Relaxed surfaces of PdIr2 (P-3m1)

Miller indices refer to the conventional cell with roughly a = 2.7 Å, c = 13.3 Å. A slab's termination, or an adsorbate's site, needn't be the most stable one. Unless it was free, the lattice is the bulk crystal's, which may come from another functional.

A (0001) slab (4 Ir and 2 Pd atoms), relaxed in RPBE:
6
Lattice="2.762 0 0 -1.381 2.392 0 0 0 25.5432" pbc="T T F"
Pd 0 1.595 7.166
Ir 0 0 9.466
Ir 1.381 0.797 11.642
Ir 0 1.595 13.901
Ir 0 0 16.077
Pd 1.381 0.797 18.377

A (0001) slab with H added as an adsorbate (1 H, 28 Ir and 14 Pd atoms), relaxed in RPBE with the first 21 atoms held:
43
Lattice="-1.381 7.176 0 -6.9051 2.392 0 0 0 25.5432" pbc="T T F"
Pd -2.762 1.595 5.916
Pd -6.905 3.987 5.916
Pd -4.143 3.987 5.916
Pd -1.381 3.987 5.916
Pd -5.524 6.379 5.916
Pd -2.762 6.379 5.916
Pd -6.905 8.771 5.916
Ir 0 0 8.216
Ir -4.143 2.392 8.216
Ir -1.381 2.392 8.216
Ir -5.524 4.784 8.216
Ir -2.762 4.784 8.216
Ir -6.905 7.176 8.216
Ir -4.143 7.176 8.216
Ir -1.381 0.797 10.392
Ir -5.524 3.189 10.392
Ir -2.762 3.189 10.392
Ir -6.905 5.581 10.392
Ir -4.143 5.581 10.392
Ir -1.381 5.581 10.392
Ir -5.524 7.973 10.392
Ir -2.762 1.595 12.648
Ir -6.904 3.985 12.649
Ir -4.142 3.989 12.649
Ir -1.387 3.985 12.642
Ir -5.526 6.378 12.649
Ir -2.761 6.384 12.642
Ir -6.901 8.767 12.642
Ir -4.145 2.393 14.822
Ir -1.379 2.394 14.822
Ir -5.524 4.784 14.828
Ir -2.76 4.778 14.832
Ir -6.901 7.181 14.832
Ir -4.142 7.174 14.822
Ir -1.387 7.177 14.832
Pd -5.53 3.193 17.119
Pd -6.899 5.584 17.119
Pd -4.144 5.575 17.119
Pd -1.381 5.581 17.115
Pd -1.374 0.79 17.159
Pd -2.759 3.199 17.159
Pd -5.534 7.971 17.159
H -2.762 1.595 18.064

A (0001) slab with H added as an adsorbate (1 H, 28 Ir and 14 Pd atoms), relaxed in RPBE with the first 21 atoms held:
43
Lattice="-1.381 7.176 0 -6.9051 2.392 0 0 0 25.5432" pbc="T T F"
Pd -2.762 1.595 5.916
Pd -6.905 3.987 5.916
Pd -4.143 3.987 5.916
Pd -1.381 3.987 5.916
Pd -5.524 6.379 5.916
Pd -2.762 6.379 5.916
Pd -6.905 8.771 5.916
Ir 0 0 8.216
Ir -4.143 2.392 8.216
Ir -1.381 2.392 8.216
Ir -5.524 4.784 8.216
Ir -2.762 4.784 8.216
Ir -6.905 7.176 8.216
Ir -4.143 7.176 8.216
Ir -1.381 0.797 10.392
Ir -5.524 3.189 10.392
Ir -2.762 3.189 10.392
Ir -6.905 5.581 10.392
Ir -4.143 5.581 10.392
Ir -1.381 5.581 10.392
Ir -5.524 7.973 10.392
Ir -2.759 1.594 12.644
Ir -6.906 3.987 12.649
Ir -4.146 3.984 12.644
Ir -1.382 3.99 12.644
Ir -5.524 6.379 12.637
Ir -2.762 6.378 12.649
Ir -6.904 8.771 12.649
Ir 0 0 14.824
Ir -4.145 2.394 14.826
Ir -1.382 2.39 14.826
Ir -5.52 4.783 14.826
Ir -2.759 4.784 14.826
Ir -6.908 7.173 14.826
Ir -4.144 7.18 14.826
Pd -2.762 3.189 17.116
Pd -6.908 5.592 17.112
Pd -4.151 5.573 17.112
Pd -5.513 7.97 17.112
Pd -1.382 0.801 17.169
Pd -5.521 3.188 17.169
Pd -1.384 5.579 17.169
H 0 0 18.083

A (0001) slab with H added as an adsorbate (1 H, 28 Ir and 14 Pd atoms), relaxed in RPBE with the first 21 atoms held:
43
Lattice="-1.381 7.176 0 -6.9051 2.392 0 0 0 25.5432" pbc="T T F"
Pd -2.762 1.595 5.916
Pd -6.905 3.987 5.916
Pd -4.143 3.987 5.916
Pd -1.381 3.987 5.916
Pd -5.524 6.379 5.916
Pd -2.762 6.379 5.916
Pd -6.905 8.771 5.916
Ir 0 0 8.216
Ir -4.143 2.392 8.216
Ir -1.381 2.392 8.216
Ir -5.524 4.784 8.216
Ir -2.762 4.784 8.216
Ir -6.905 7.176 8.216
Ir -4.143 7.176 8.216
Ir -1.381 0.797 10.392
Ir -5.524 3.189 10.392
Ir -2.762 3.189 10.392
Ir -6.905 5.581 10.392
Ir -4.143 5.581 10.392
Ir -1.381 5.581 10.392
Ir -5.524 7.973 10.392
Ir -2.754 1.59 12.637
Ir -1.381 3.987 12.649
Ir -5.524 6.388 12.637
Ir -2.77 6.374 12.637
Ir -6.904 3.986 12.653
Ir -4.144 3.986 12.653
Ir -6.905 8.772 12.653
Ir -6.902 2.395 14.829
Ir -4.147 2.393 14.829
Ir -1.385 2.393 14.829
Ir -5.523 4.78 14.829
Ir -2.759 4.787 14.829
Ir -6.904 7.172 14.829
Ir -4.143 7.176 14.834
Pd -1.377 0.793 17.125
Pd -2.761 3.186 17.125
Pd -6.902 5.584 17.125
Pd -4.149 5.58 17.125
Pd -1.385 5.582 17.125
Pd -5.522 7.979 17.125
Pd -5.524 3.189 17.183
H -5.524 3.189 18.751

A (0001) slab with O2H added as an adsorbate (1 H, 28 Ir, 2 O and 14 Pd atoms), relaxed in RPBE with the first 21 atoms held:
45
Lattice="-1.381 7.176 0 -6.9051 2.392 0 0 0 25.5432" pbc="T T F"
Pd -2.762 1.595 5.916
Pd -6.905 3.987 5.916
Pd -4.143 3.987 5.916
Pd -1.381 3.987 5.916
Pd -5.524 6.379 5.916
Pd -2.762 6.379 5.916
Pd -6.905 8.771 5.916
Ir 0 0 8.216
Ir -4.143 2.392 8.216
Ir -1.381 2.392 8.216
Ir -5.524 4.784 8.216
Ir -2.762 4.784 8.216
Ir -6.905 7.176 8.216
Ir -4.143 7.176 8.216
Ir -1.381 0.797 10.392
Ir -5.524 3.189 10.392
Ir -2.762 3.189 10.392
Ir -6.905 5.581 10.392
Ir -4.143 5.581 10.392
Ir -1.381 5.581 10.392
Ir -5.524 7.973 10.392
Ir -6.906 3.982 12.65
Ir -4.144 3.989 12.648
Ir -1.381 3.98 12.649
Ir -5.522 6.383 12.645
Ir -2.764 6.382 12.643
Ir -6.913 8.773 12.648
Ir -2.757 1.593 12.651
Ir -4.143 2.391 14.81
Ir -5.527 4.786 14.817
Ir -2.759 4.789 14.816
Ir -6.905 7.175 14.82
Ir -4.139 7.161 14.834
Ir -6.881 2.408 14.86
Ir -1.405 2.41 14.855
Pd -1.368 0.781 17.123
Pd -2.761 3.145 17.149
Pd -6.908 5.562 17.11
Pd -4.146 5.608 17.124
Pd -1.384 5.555 17.106
Pd -5.53 7.941 17.097
Pd -5.512 3.151 17.153
O -4.177 3.302 18.911
O -4.084 4.72 19.401
H -4.955 4.81 19.84
